Relaxed point defects in KAu4In6 (P-6m2)

Each is one defect in a periodic cell, named by the atoms that it adds and removes. Nearby atoms may have rearranged, and its site needn't be the most stable one. Unless it was free, the lattice is the bulk crystal's, which may come from another functional.

One interstitial H atom (Au8HIn12K2), relaxed in r2SCAN with the lattice free:
23
Lattice="8.1804 0.026 0 4.0672 -7.2023 0.0001 0 -0.0001 -8.7991" pbc="T T T"
H 5.783 -7.023 -6.62
Au 9.744 -5.712 -6.62
Au 6.627 -5.516 -6.62
In 4.042 -4.354 -6.62
Au 8.07 -2.992 -6.62
In 2.336 -1.709 -6.62
In 5.738 -1.35 -6.62
K 4.082 -7.19 -4.438
In 8.169 -6.664 -4.397
In 9.762 -3.84 -4.368
Au 4.035 -2.323 -4.42
In 6.49 -3.781 -4.346
Au 6.5 -5.739 -2.221
Au 9.799 -5.733 -2.221
In 4.048 -4.308 -2.221
Au 8.153 -2.823 -2.221
In 2.383 -1.377 -2.221
In 5.736 -1.356 -2.221
In 6.49 -3.781 -0.096
In 9.762 -3.84 -0.074
K 4.082 -7.19 -0.003
In 8.169 -6.664 -0.044
Au 4.035 -2.323 -0.022
